Sc3Pd2Al3Ga (P-6)

Sc3Pd2Al3Ga was derived from Sc3Pd2In4 (P-6; itself a constructed crystal) by replacing In by Ga, then replacing 75% of the Ga by Al in an ordered pattern.

Method
r2SCAN: meta-GGA DFT (our DFT code), gave the structure
HSE06: hybrid DFT (our DFT code), relaxed for itself
SevenNet-0: machine-learned potential, relaxed for itself

Computing times, on virtual CPUs of a shared AMD EPYC server
Method | k-points | One run
r2SCAN (our DFT code) | 5×5×9 | 49 s on 1 CPU
r2SCAN (VASP) | 5×5×9 | not given
MS-PBEl (VASP) | 5×5×9 | not given
HSE06 (our DFT code) | 5×5×9 | 73 s on 6 CPUs
SevenNet-0 | n/a | under 1 s on 1 CPU
One run is the wall time to compute the 9-atom cell from scratch, at fixed geometry with those k-points, plus any analysis of its bands, orbitals and charges, which differs between methods.

The cell's proportions changed by 23% as it relaxed. HSE06 tends to make a metal's bands too wide and its moments too large, so a GGA is often nearer to measurement. The density of states is a broadened average over interpolated bands, and can be 20% or more from the value at the Fermi level itself.

Structure
The crystal is hexagonal (P-6). Its primitive cell in fractional coordinates:
a, b, c = 6.734, 6.734, 4.053 Å; α, β, γ = 90°, 90°, 120°
Sc 0.9995 0.4188 0
Sc 0.4193 0.0005 0
Sc 0.5812 0.5807 0
Pd 0 0 0
Pd 0.3333 0.6667 0.5
Ga 0.6667 0.3333 0.5
Al 0.2379 0.2458 0.5
Al 0.0078 0.7621 0.5
Al 0.7542 0.9922 0.5

Properties
Formation energy (eV/atom): r2SCAN gives −0.854, HSE06 gives −0.913, SevenNet-0 gives −0.811
Volume per atom (Å³): r2SCAN gives 17.68, HSE06 gives 17.75, SevenNet-0 gives 18.04
Bulk modulus (GPa): SevenNet-0 gives 97
Density of states within 0.4 eV of E_F (states/eV per atom): r2SCAN gives 0.55, HSE06 gives 0.46

It has no band gap in r2SCAN. It has none in HSE06 either.

Stability
At 0 K, SevenNet-0 finds no imaginary vibration in a supercell of 72 atoms.